Relaxed structures from a DFT study of a regular Si-O bond near the interface of SiO2 on Si0.75Ge0.25(001) strained to Si

They can include metastable forms and reference structures, such as a clean host or a free molecule. Learned potentials proposed many of the starting structures, and made any amorphous part.

A reaction's end (Ge20H8O69Si113), relaxed in r2SCAN:
210
Lattice="10.8886 0 0 0 10.8886 0 0.5327 0.1803 30.2467" pbc="T T T"
O 2.819 8.198 0.147
O 8.33 2.71 0.241
Si 4.41 4.117 0.625
Si 1.661 7.103 0.589
Si 3.941 9.319 0.621
Si 1.283 1.284 0.702
Si 9.145 9.104 0.737
Si 7.253 1.565 0.753
Si 9.443 3.781 0.831
Si 7.455 7.378 0.751
Si 2.818 5.415 1.836
Si 5.584 8.203 1.935
Si 2.828 0.04 1.959
Si 5.685 2.769 2.043
Si 8.321 5.525 1.961
Si 0.098 8.203 1.957
Si 8.293 10.849 2.086
Si 0.05 2.611 2.171
Si 4.216 1.404 3.315
Si 1.505 4.073 3.31
Si 4.206 6.775 3.251
Si 1.472 9.554 3.333
Si 7 4.15 3.389
Si 9.702 6.806 3.368
Si 6.854 9.551 3.4
Si 9.615 1.278 3.51
Si 2.87 8.171 4.644
Si 2.877 2.759 4.701
Ge 5.533 5.445 4.736
Si 8.297 8.186 4.702
Si 8.311 2.755 4.771
Ge 0.141 5.41 4.752
Ge 0.125 10.82 4.831
Ge 5.508 10.91 4.78
Ge 1.519 1.394 6.141
Si 4.19 4.077 6.148
Ge 1.536 6.834 6.122
Ge 6.944 6.838 6.137
Si 4.153 9.499 6.131
Ge 6.93 1.408 6.168
Si 9.662 4.058 6.171
Si 9.61 9.476 6.182
Si 11.014 2.722 7.549
Si 5.546 2.754 7.542
Si 2.868 5.444 7.533
Si 8.301 5.427 7.513
Si 5.541 8.191 7.519
Si 11.002 8.152 7.524
Si 2.842 10.871 7.523
Si 8.291 10.883 7.538
Si 4.182 1.377 8.864
Si 9.636 1.366 8.909
Si 1.511 4.066 8.886
Si 6.947 4.081 8.893
Si 4.203 6.827 8.903
Si 9.648 6.79 8.873
Si 1.475 9.512 8.881
Si 6.913 9.532 8.886
Si 8.288 8.157 10.214
Si 2.878 2.734 10.264
Si 8.296 2.741 10.285
Ge 5.569 5.434 10.286
Ge 10.999 5.401 10.261
Si 2.846 8.195 10.268
Ge 5.52 10.905 10.262
Ge 10.991 10.856 10.291
Si 9.588 9.468 11.638
Ge 1.529 1.368 11.677
Ge 6.885 1.412 11.696
Si 4.214 4.063 11.689
Si 9.652 4.062 11.696
Ge 1.508 6.787 11.666
Ge 6.972 6.825 11.697
Si 4.162 9.56 11.676
Si 11.036 2.723 13.042
Si 10.925 8.094 12.999
Si 5.547 8.228 12.997
Si 8.216 10.818 12.981
Si 2.905 5.426 13.063
Si 8.331 5.422 13.096
Si 2.856 10.896 13.128
Si 5.533 2.778 13.158
Si 9.596 1.296 14.235
Si 1.409 9.422 14.3
Si 1.551 4.058 14.411
Si 4.256 6.877 14.373
Si 6.873 9.519 14.424
Si 6.97 4.13 14.508
Si 9.643 6.79 14.499
Si 4.182 1.412 14.555
Si 10.89 10.759 15.554
Si 8.365 2.64 15.707
Si 2.779 8.143 15.696
Ge 11.087 5.408 15.83
Ge 5.763 5.739 15.848
Si 8.262 8.206 15.8
Si 3.026 2.967 15.939
Ge 5.572 10.907 15.902
O 1.07 0.884 16.279
Si 10.073 3.605 16.981
Si 4.211 4.587 17.087
Si 1.812 6.563 17.149
Si 3.93 9.605 17.07
Si 9.427 9.751 17.06
Si 7.295 1.14 17.158
Si 0.81 1.995 17.43
O 2.317 2.613 17.437
Ge 6.924 7.184 17.509
O 3.033 5.593 17.656
O 8.368 10.878 17.652
H 3.006 10.534 17.777
H 9.659 3.967 18.349
O 10.074 8.966 18.345
O 5.014 3.952 18.356
O 6.801 1.986 18.465
O 1.13 7.185 18.493
Si 5.305 8.584 18.602
O 11.21 1.195 18.751
Si 6.324 3.392 19.112
O 7.553 4.459 19.113
O 9.587 6.433 19.172
Si 10.638 7.682 19.167
Si 8.012 6.011 19.37
O 5.821 9.927 19.421
O 4.766 7.546 19.764
H 7.979 8.908 19.771
Si 10.946 1.252 20.34
H 8.107 8.576 20.422
O 5.87 3.119 20.626
O 9.358 1.202 20.714
O 10.977 8.185 20.668
O 0.703 2.63 20.852
O 7.773 6.249 20.975
Si 5.634 10.436 20.952
O 0.73 10.802 20.974
O 4.648 0.815 21.083
O 3.282 3.016 21.25
Si 4.588 7.68 21.374
Si 4.731 2.377 21.498
O 7.07 10.893 21.51
O 1.599 5 21.611
Si 10.955 9.48 21.643
O 3.059 7.294 21.735
Si 1.792 3.38 21.772
O 4.978 9.203 21.787
Si 8.6 0.318 21.854
O 9.409 9.813 22.006
O 5.545 6.666 22.183
Si 7.037 6.096 22.413
Si 2.34 6.093 22.546
O 7.012 4.553 22.917
O 5.215 2.564 23.034
O 0.854 9.165 23.008
O 8.65 1.108 23.253
O 1.501 2.853 23.269
O 3.479 5.261 23.341
O 7.729 6.986 23.579
O 1.345 6.692 23.663
Si 6.201 3.53 23.885
H 1.948 3.254 24.022
Si 0.688 8.072 24.184
O 10.033 7.78 24.472
Si 8.065 1.249 24.744
O 7.164 2.594 24.782
O 5.333 4.42 24.922
Si 3.902 5.151 24.886
Si 8.599 7.239 24.921
O 7.193 10.81 25.127
O 2.736 4.224 25.535
O 1.375 8.611 25.524
O 4.003 6.61 25.56
O 9.323 1.445 25.741
O 8.744 5.833 25.73
O 7.963 8.379 25.891
O 5.443 8.838 25.935
Si 6.887 9.568 26.135
H 2.814 10.623 26.069
O 0.757 2.697 26.381
Si 4.537 7.686 26.649
Si 2.146 9.461 26.663
Si 2.03 3.579 26.839
Si 10.153 2.248 26.865
O 9.356 3.626 27.203
Si 8.972 5.206 27.207
O 3.262 8.447 27.3
O 3.116 2.631 27.563
O 5.289 4.163 27.647
O 6.929 10.199 27.634
O 5.394 6.846 27.749
O 1.625 4.794 27.813
O 1.086 9.982 27.772
O 10.182 6.046 27.917
O 5.367 1.456 27.964
O 7.6 5.382 28.036
O 10.341 1.208 28.101
Si 4.567 2.831 28.243
Si 6.019 5.459 28.318
Si 6.156 0.244 28.709
Si 0.577 5.548 28.78
Si 11.014 10.786 28.795
O 9.909 9.76 29.404
O 1.381 6.752 29.499
O 5.111 10.202 29.527
H 7.704 7.327 29.562
O 7.225 0.948 29.689
O 4.417 3.128 29.831
O 10.913 4.474 29.845
O 5.768 5.376 29.925
H 2.341 2.411 29.962
O 0.952 0.355 30.102

A reaction's end (Ge20H8O69Si113), relaxed in r2SCAN:
210
Lattice="10.8886 0 0 0 10.8886 0 0.5327 0.1803 30.2467" pbc="T T T"
O 2.819 8.204 0.144
O 8.328 2.717 0.242
Si 4.414 4.121 0.639
Si 1.663 7.109 0.595
Si 3.94 9.326 0.622
Si 1.29 1.284 0.701
Si 9.152 9.113 0.744
Si 7.253 1.572 0.761
Si 9.447 3.782 0.833
Si 7.46 7.387 0.753
Si 2.818 5.421 1.842
Si 5.585 8.211 1.935
Si 2.832 0.047 1.965
Si 8.328 5.532 1.959
Si 0.103 8.212 1.965
Si 5.689 2.777 2.055
Si 8.296 10.857 2.092
Si 0.047 2.605 2.172
Si 4.217 1.412 3.32
Si 1.502 4.074 3.31
Si 4.207 6.784 3.255
Si 1.475 9.564 3.34
Si 7.006 4.162 3.392
Si 9.703 6.815 3.371
Si 6.854 9.559 3.403
Si 9.613 1.284 3.521
Si 2.877 2.768 4.705
Ge 5.538 5.456 4.738
Si 2.872 8.181 4.65
Si 8.299 8.195 4.706
Ge 5.507 0.031 4.783
Si 8.312 2.767 4.777
Ge 0.141 5.417 4.752
Ge 0.127 10.828 4.839
Ge 1.52 1.406 6.147
Si 4.194 4.087 6.149
Ge 1.533 6.843 6.123
Ge 6.946 6.851 6.142
Si 4.153 9.512 6.137
Ge 6.924 1.423 6.169
Si 9.662 4.071 6.176
Si 9.611 9.485 6.188
Si 8.304 5.441 7.52
Si 2.871 5.456 7.528
Si 5.542 8.205 7.522
Si 11.002 8.159 7.532
Si 2.842 10.884 7.531
Si 8.286 10.899 7.532
Si 11.013 2.737 7.552
Si 5.545 2.768 7.551
Si 4.18 1.391 8.876
Si 9.626 1.382 8.903
Si 1.516 4.081 8.882
Si 6.947 4.098 8.9
Si 4.199 6.842 8.9
Si 9.649 6.799 8.889
Si 1.475 9.524 8.887
Si 6.915 9.549 8.886
Si 8.287 8.18 10.219
Si 2.869 2.751 10.27
Si 8.3 2.76 10.29
Ge 11.017 5.413 10.269
Ge 5.566 5.458 10.285
Si 2.85 8.207 10.275
Ge 5.522 10.915 10.269
Ge 10.97 10.866 10.279
Ge 1.497 1.376 11.659
Ge 6.889 1.426 11.695
Si 4.204 4.094 11.684
Si 9.671 4.071 11.698
Ge 1.509 6.811 11.684
Ge 6.958 6.862 11.695
Si 9.589 9.482 11.653
Si 4.17 9.566 11.686
Si 10.928 8.117 13.027
Si 5.551 8.251 13.044
Si 8.214 10.834 12.992
Si 11.03 2.713 13.068
Si 5.518 2.794 13.131
Si 2.912 5.458 13.081
Si 8.361 5.476 13.051
Si 2.807 10.887 13.089
Si 9.59 1.273 14.283
Si 1.406 9.437 14.35
Si 1.55 4.077 14.406
Si 7 4.17 14.406
Si 4.246 6.911 14.43
Si 4.103 1.42 14.467
Si 9.623 6.832 14.521
Si 6.886 9.561 14.471
Si 8.353 2.713 15.644
Si 10.884 10.753 15.641
Ge 11.08 5.433 15.814
Ge 5.852 5.744 15.786
Si 2.754 8.162 15.794
Ge 5.462 10.956 15.822
Si 3.031 2.959 15.905
Si 8.297 8.286 15.88
O 1.069 0.913 16.309
Si 7.053 1.364 17.01
Si 10.051 3.637 16.956
Si 4.322 4.548 16.981
Si 3.954 9.635 17.129
Si 1.838 6.475 17.191
Si 9.783 9.45 17.246
Si 0.807 2.054 17.43
O 2.316 2.671 17.414
O 3.159 5.581 17.406
Ge 6.973 7.158 17.515
O 8.059 0.183 17.578
O 10.753 8.166 17.713
H 3.054 10.547 17.89
H 9.592 3.976 18.313
O 6.596 2.113 18.381
O 4.984 4.138 18.407
H 7.733 10.705 18.413
Si 5.369 8.556 18.609
H 9.503 9.863 18.644
O 11.216 1.3 18.777
O 1.363 6.548 18.769
Si 6.247 3.487 19.142
Si 10.875 7.318 19.096
O 7.537 4.468 19.213
O 9.635 6.282 19.265
Si 8.037 6.009 19.417
O 6.022 9.838 19.47
O 4.748 7.553 19.76
Si 10.896 1.271 20.353
O 11.051 8.208 20.427
O 5.785 3.151 20.634
O 9.298 1.171 20.695
O 0.681 10.799 20.936
O 4.656 0.794 20.981
O 0.601 2.627 20.966
O 7.752 6.362 20.989
Si 5.648 10.413 20.958
O 3.203 2.926 21.273
Si 4.555 7.677 21.369
Si 4.679 2.34 21.476
Si 10.92 9.417 21.483
O 7.032 10.91 21.606
O 1.578 4.968 21.677
O 3.038 7.261 21.734
Si 8.603 0.225 21.83
Si 1.743 3.347 21.842
O 4.916 9.213 21.768
O 9.335 9.67 21.755
O 5.522 6.697 22.204
Si 7.015 6.127 22.417
Si 2.349 6.065 22.58
O 6.975 4.561 22.855
O 0.761 9.073 22.871
O 5.195 2.512 23.004
O 8.81 0.884 23.282
O 1.494 2.833 23.35
O 3.504 5.231 23.349
O 7.707 6.972 23.613
O 1.376 6.688 23.706
Si 6.213 3.486 23.813
H 1.966 3.238 24.085
Si 0.669 8.076 24.135
O 10.031 7.761 24.485
O 7.25 2.542 24.61
Si 8.126 1.186 24.71
O 5.363 4.331 24.904
Si 3.95 5.104 24.889
Si 8.596 7.228 24.942
O 7.203 10.797 25.141
O 1.379 8.741 25.407
O 4.083 6.565 25.548
O 2.767 4.206 25.553
O 9.336 1.441 25.749
O 8.745 5.82 25.743
O 7.966 8.368 25.915
O 5.444 8.839 25.952
H 2.864 10.653 26.122
Si 6.892 9.561 26.153
O 0.76 2.711 26.394
Si 4.539 7.67 26.642
Si 2.145 9.478 26.625
Si 10.158 2.249 26.874
Si 2.038 3.583 26.855
O 9.348 3.618 27.218
Si 8.968 5.199 27.223
O 3.218 8.399 27.234
O 3.111 2.631 27.593
O 6.931 10.2 27.648
O 5.273 4.179 27.654
O 1.068 9.963 27.737
O 1.633 4.812 27.811
O 5.383 6.86 27.775
O 10.176 6.04 27.932
O 5.378 1.469 27.963
O 7.592 5.383 28.043
O 10.351 1.208 28.107
Si 4.569 2.837 28.255
Si 6.012 5.469 28.332
Si 6.155 0.252 28.715
Si 0.58 5.55 28.788
Si 11.031 10.779 28.784
O 9.925 9.766 29.412
O 1.375 6.757 29.51
O 5.099 10.214 29.524
H 7.71 7.338 29.563
O 7.221 0.951 29.701
O 4.433 3.127 29.844
O 10.925 4.465 29.847
O 5.77 5.381 29.939
H 2.348 2.436 29.986
O 1.002 0.347 30.07

A reaction's end (Ge20H8O69Si113), relaxed in r2SCAN:
210
Lattice="10.8886 0 0 0 10.8886 0 0.5327 0.1803 30.2467" pbc="T T T"
O 2.823 8.207 0.141
O 8.334 2.72 0.242
Si 4.419 4.127 0.638
Si 1.666 7.114 0.593
Si 3.945 9.329 0.618
Si 1.293 1.293 0.701
Si 9.159 9.116 0.743
Si 7.258 1.575 0.76
Si 9.45 3.785 0.835
Si 7.465 7.391 0.753
Si 2.821 5.425 1.841
Si 5.59 8.215 1.934
Si 2.836 0.052 1.96
Si 8.333 5.537 1.96
Si 0.108 8.216 1.966
Si 5.695 2.782 2.054
Si 8.301 10.861 2.091
Si 0.051 2.61 2.175
Si 4.222 1.416 3.318
Si 1.507 4.079 3.31
Si 4.212 6.788 3.254
Si 1.481 9.569 3.339
Si 7.012 4.166 3.393
Si 9.709 6.819 3.371
Si 6.859 9.563 3.403
Si 9.617 1.287 3.522
Si 2.878 8.186 4.65
Si 2.883 2.772 4.704
Ge 5.543 5.46 4.738
Si 8.305 8.2 4.706
Ge 5.513 0.036 4.782
Si 8.317 2.772 4.778
Ge 0.147 5.421 4.753
Ge 0.133 10.832 4.839
Ge 1.526 1.411 6.148
Si 4.199 4.091 6.149
Ge 1.54 6.847 6.124
Ge 6.951 6.855 6.142
Si 4.159 9.516 6.137
Ge 6.93 1.428 6.169
Si 9.668 4.075 6.176
Si 9.617 9.489 6.189
Si 8.309 5.446 7.521
Si 2.878 5.46 7.529
Si 5.548 8.21 7.523
Si 11.009 8.163 7.533
Si 2.849 10.888 7.531
Si 8.295 10.906 7.533
Si 11.02 2.741 7.553
Si 5.55 2.772 7.552
Si 4.185 1.396 8.877
Si 9.637 1.386 8.908
Si 1.522 4.086 8.883
Si 6.953 4.102 8.9
Si 4.206 6.845 8.902
Si 9.655 6.803 8.889
Si 1.482 9.527 8.888
Si 6.921 9.557 8.883
Si 8.294 8.191 10.215
Si 2.873 2.754 10.272
Si 8.306 2.764 10.291
Ge 11.023 5.416 10.27
Ge 5.574 5.46 10.288
Si 2.856 8.211 10.276
Ge 5.529 10.92 10.269
Ge 10.985 10.871 10.286
Ge 1.512 1.38 11.673
Ge 6.895 1.43 11.698
Si 4.208 4.095 11.684
Si 9.678 4.075 11.699
Ge 1.514 6.816 11.685
Ge 6.966 6.874 11.689
Si 9.597 9.488 11.653
Si 4.176 9.571 11.687
Si 8.372 5.495 13.041
Si 10.936 8.125 13.028
Si 5.553 8.253 13.042
Si 8.223 10.839 12.994
Si 11.028 2.711 13.074
Si 5.524 2.8 13.133
Si 2.916 5.46 13.08
Si 2.83 10.893 13.106
Si 9.586 1.278 14.299
Si 1.554 4.074 14.402
Si 7 4.199 14.384
Si 4.247 6.915 14.428
Si 1.413 9.445 14.352
Si 4.139 1.416 14.496
Si 9.634 6.839 14.524
Si 6.897 9.556 14.467
Si 8.334 2.748 15.625
Si 10.884 10.746 15.652
Ge 11.092 5.434 15.812
Ge 5.852 5.752 15.783
Si 2.755 8.165 15.794
Si 3.03 2.957 15.906
Si 8.291 8.279 15.884
Ge 5.507 10.939 15.856
O 1.063 0.908 16.326
Si 10.042 3.644 16.945
Si 7.094 1.38 17.026
Si 4.325 4.545 16.969
Si 3.962 9.627 17.131
Si 1.849 6.472 17.195
Si 9.773 9.44 17.252
Si 0.798 2.062 17.432
O 2.305 2.681 17.413
O 3.174 5.583 17.418
Ge 6.968 7.156 17.523
O 8.23 0.31 17.579
O 10.741 8.149 17.708
H 3.064 10.553 17.88
H 9.576 3.985 18.3
O 6.644 2.095 18.421
O 4.998 4.1 18.377
H 8.387 0.408 18.527
Si 5.36 8.548 18.623
H 9.483 9.802 18.665
O 11.211 1.317 18.789
O 1.362 6.542 18.77
Si 10.869 7.306 19.093
Si 6.247 3.474 19.153
O 7.528 4.464 19.243
O 9.632 6.269 19.273
Si 8.032 6.007 19.425
O 5.973 9.829 19.488
O 4.738 7.53 19.764
Si 10.879 1.255 20.36
O 11.044 8.2 20.423
O 9.264 1.112 20.642
O 5.744 3.148 20.634
O 0.666 10.786 20.94
O 4.638 0.783 21.008
O 0.549 2.604 21.016
O 7.745 6.376 20.994
Si 5.618 10.393 20.972
O 3.164 2.897 21.284
Si 4.536 7.658 21.371
Si 4.65 2.331 21.487
Si 10.912 9.399 21.488
O 7.01 10.872 21.626
O 1.55 4.943 21.699
O 3.019 7.231 21.728
Si 8.582 0.194 21.822
O 4.88 9.194 21.783
O 9.329 9.647 21.771
Si 1.713 3.324 21.869
O 5.507 6.683 22.208
Si 7.005 6.125 22.418
Si 2.335 6.043 22.587
O 6.974 4.555 22.844
O 0.764 9.056 22.87
O 5.175 2.52 23.01
O 8.809 0.895 23.252
O 3.496 5.212 23.349
O 1.484 2.815 23.381
O 7.69 6.967 23.62
O 1.376 6.674 23.72
Si 6.209 3.487 23.807
H 1.964 3.227 24.107
Si 0.665 8.063 24.137
O 10.023 7.749 24.472
O 7.247 2.537 24.596
Si 8.135 1.188 24.69
O 5.372 4.338 24.903
Si 3.954 5.104 24.887
Si 8.59 7.222 24.94
O 7.224 10.793 25.128
O 1.363 8.731 25.414
O 4.09 6.572 25.533
O 2.778 4.21 25.565
O 9.352 1.452 25.719
O 8.742 5.815 25.743
O 7.971 8.366 25.917
O 5.451 8.846 25.945
Si 6.901 9.564 26.147
H 2.857 10.647 26.101
O 0.765 2.718 26.4
Si 4.546 7.674 26.631
Si 2.144 9.476 26.619
Si 10.161 2.249 26.862
Si 2.045 3.586 26.863
O 9.345 3.613 27.213
Si 8.969 5.195 27.222
O 3.223 8.401 27.223
O 3.115 2.629 27.6
O 6.939 10.209 27.639
O 5.275 4.181 27.653
O 1.078 9.966 27.739
O 1.643 4.814 27.822
O 5.389 6.861 27.763
O 10.181 6.035 27.926
O 5.385 1.471 27.961
O 7.596 5.382 28.046
O 10.343 1.199 28.088
Si 4.575 2.839 28.256
Si 6.014 5.472 28.328
Si 6.163 0.254 28.711
Si 0.583 5.553 28.79
Si 11.033 10.782 28.779
O 9.933 9.767 29.411
O 1.373 6.764 29.511
O 5.108 10.213 29.519
H 7.717 7.341 29.563
O 7.226 0.952 29.7
O 4.443 3.128 29.845
O 10.928 4.47 29.85
O 5.768 5.389 29.935
H 2.354 2.45 29.993
O 1 0.366 30.061

A reaction's end (Ge20H8O69Si113), relaxed in HSE06:
210
Lattice="10.8886 0 0 0 10.8886 0 0.5327 0.1803 30.2467" pbc="T T T"
O 2.827 8.19 0.173
O 8.327 2.711 0.27
Si 4.417 4.124 0.634
Si 1.67 7.095 0.609
Si 3.946 9.312 0.643
Si 1.288 1.272 0.715
Si 7.253 1.563 0.77
Si 7.467 7.377 0.78
Si 9.156 9.106 0.756
Si 9.443 3.777 0.854
Si 2.83 5.417 1.855
Si 2.824 0.027 1.977
Si 8.325 5.521 1.985
Si 0.103 8.196 1.972
Si 5.59 8.199 1.952
Si 5.682 2.766 2.052
Si 8.296 10.848 2.099
Si 0.055 2.602 2.181
Si 4.214 1.4 3.322
Si 1.512 4.066 3.315
Si 4.212 6.775 3.266
Si 1.474 9.544 3.349
Si 6.999 4.144 3.4
Si 9.706 6.804 3.381
Si 6.859 9.548 3.41
Si 9.617 1.275 3.52
Si 2.88 2.756 4.708
Ge 5.536 5.441 4.745
Si 2.875 8.167 4.655
Si 8.302 8.184 4.708
Si 8.314 2.752 4.776
Ge 0.148 5.404 4.756
Ge 0.126 10.814 4.839
Ge 5.509 10.908 4.784
Ge 1.522 1.391 6.146
Ge 1.54 6.828 6.128
Ge 6.948 6.836 6.142
Si 4.156 9.496 6.136
Ge 6.932 1.406 6.171
Si 4.191 4.072 6.155
Si 9.665 4.054 6.173
Si 9.61 9.472 6.188
Si 5.548 2.752 7.544
Si 2.871 5.439 7.537
Si 8.306 5.423 7.513
Si 11.004 8.149 7.524
Si 5.543 8.19 7.521
Si 2.846 10.867 7.524
Si 8.293 10.88 7.54
Si 11.014 2.72 7.55
Si 4.184 1.376 8.86
Si 9.636 1.365 8.906
Si 1.513 4.062 8.884
Si 6.951 4.077 8.889
Si 4.204 6.826 8.901
Si 9.649 6.787 8.87
Si 1.477 9.508 8.877
Si 6.915 9.529 8.884
Si 8.29 8.155 10.206
Si 2.88 2.732 10.257
Si 8.297 2.739 10.28
Ge 5.572 5.432 10.278
Ge 11.001 5.4 10.256
Si 2.846 8.194 10.263
Ge 5.523 10.904 10.258
Ge 10.993 10.853 10.283
Si 9.589 9.465 11.628
Ge 1.531 1.365 11.667
Ge 6.887 1.411 11.694
Si 4.215 4.06 11.678
Si 9.651 4.061 11.686
Ge 1.509 6.787 11.663
Ge 6.972 6.825 11.688
Si 4.16 9.56 11.667
Si 11.035 2.721 13.025
Si 10.925 8.099 12.991
Si 5.544 8.228 12.982
Si 8.22 10.812 12.97
Si 5.528 2.778 13.149
Si 2.909 5.423 13.051
Si 8.331 5.42 13.082
Si 2.857 10.894 13.119
Si 9.602 1.293 14.218
Si 1.412 9.425 14.293
Si 1.55 4.053 14.388
Si 4.256 6.877 14.357
Si 6.869 9.516 14.408
Si 4.177 1.411 14.543
Si 6.968 4.13 14.488
Si 9.637 6.793 14.481
Si 10.887 10.758 15.543
Si 8.364 2.637 15.674
Si 2.783 8.14 15.681
Ge 11.087 5.408 15.795
Ge 5.763 5.741 15.83
Si 8.247 8.198 15.783
Si 3.014 2.964 15.921
Ge 5.57 10.903 15.884
O 1.053 0.869 16.299
Si 10.066 3.61 16.943
Si 9.413 9.745 17.031
Si 7.296 1.144 17.13
Si 4.204 4.585 17.062
Si 1.809 6.558 17.122
Si 3.935 9.599 17.059
Si 0.797 2.005 17.423
O 2.304 2.617 17.414
Ge 6.92 7.178 17.504
O 3.027 5.59 17.628
O 8.365 10.881 17.617
H 3.008 10.528 17.757
O 5.018 3.955 18.323
H 9.632 3.989 18.298
O 10.058 8.952 18.31
O 6.807 2.001 18.429
O 1.114 7.179 18.456
Si 5.303 8.583 18.601
O 11.193 1.246 18.762
Si 6.319 3.394 19.089
O 7.545 4.462 19.115
Si 10.632 7.683 19.14
O 9.583 6.434 19.172
Si 8.012 6.01 19.373
O 5.813 9.925 19.419
H 7.969 8.885 19.741
O 4.765 7.552 19.766
Si 10.933 1.277 20.349
H 8.094 8.554 20.393
O 5.847 3.109 20.593
O 10.989 8.204 20.628
O 9.349 1.222 20.729
O 0.688 2.644 20.88
Si 5.626 10.438 20.946
O 7.776 6.246 20.977
O 0.718 10.818 20.959
O 4.637 0.812 21.071
O 3.269 3.012 21.251
Si 4.592 7.686 21.375
Si 4.72 2.374 21.479
O 7.061 10.898 21.501
O 1.601 5.003 21.633
Si 10.948 9.489 21.61
O 3.069 7.29 21.736
Si 8.592 0.312 21.847
Si 1.789 3.385 21.789
O 4.97 9.211 21.784
O 9.397 9.804 21.957
O 5.561 6.69 22.187
Si 7.044 6.102 22.416
Si 2.342 6.104 22.556
O 6.993 4.561 22.916
O 5.216 2.561 23.007
O 0.832 9.174 22.98
O 8.652 1.061 23.264
O 1.512 2.856 23.285
O 3.475 5.276 23.357
O 7.753 6.973 23.584
O 1.346 6.719 23.659
Si 6.19 3.522 23.87
H 1.946 3.268 24.036
Si 0.686 8.098 24.171
O 10.04 7.801 24.487
Si 8.061 1.242 24.745
O 7.162 2.585 24.75
O 5.314 4.384 24.919
Si 3.9 5.144 24.897
Si 8.61 7.248 24.928
O 7.186 10.818 25.156
O 2.722 4.234 25.547
O 1.389 8.662 25.49
O 4.027 6.595 25.574
O 9.317 1.462 25.736
O 8.766 5.852 25.747
O 7.958 8.387 25.886
O 5.443 8.834 25.96
H 2.836 10.641 26.109
Si 6.883 9.57 26.153
O 0.758 2.694 26.397
Si 4.536 7.678 26.663
Si 2.148 9.47 26.663
Si 10.15 2.25 26.867
Si 2.028 3.58 26.851
O 9.362 3.632 27.206
Si 8.981 5.212 27.218
O 3.248 8.432 27.29
O 3.125 2.643 27.568
O 5.309 4.157 27.661
O 6.918 10.198 27.653
O 1.617 4.783 27.832
O 5.385 6.84 27.769
O 1.076 9.972 27.768
O 10.186 6.041 27.943
O 5.36 1.455 27.995
O 7.604 5.392 28.035
O 10.332 1.194 28.089
Si 4.57 2.838 28.257
Si 6.026 5.459 28.329
Si 6.154 0.244 28.732
Si 0.579 5.54 28.804
Si 11.015 10.783 28.793
O 9.921 9.76 29.426
O 1.392 6.733 29.526
H 7.722 7.315 29.594
O 5.117 10.203 29.558
O 7.223 0.949 29.707
O 4.408 3.149 29.838
O 10.91 4.475 29.871
O 5.782 5.372 29.935
H 2.378 2.404 30.001
O 0.963 0.369 30.084
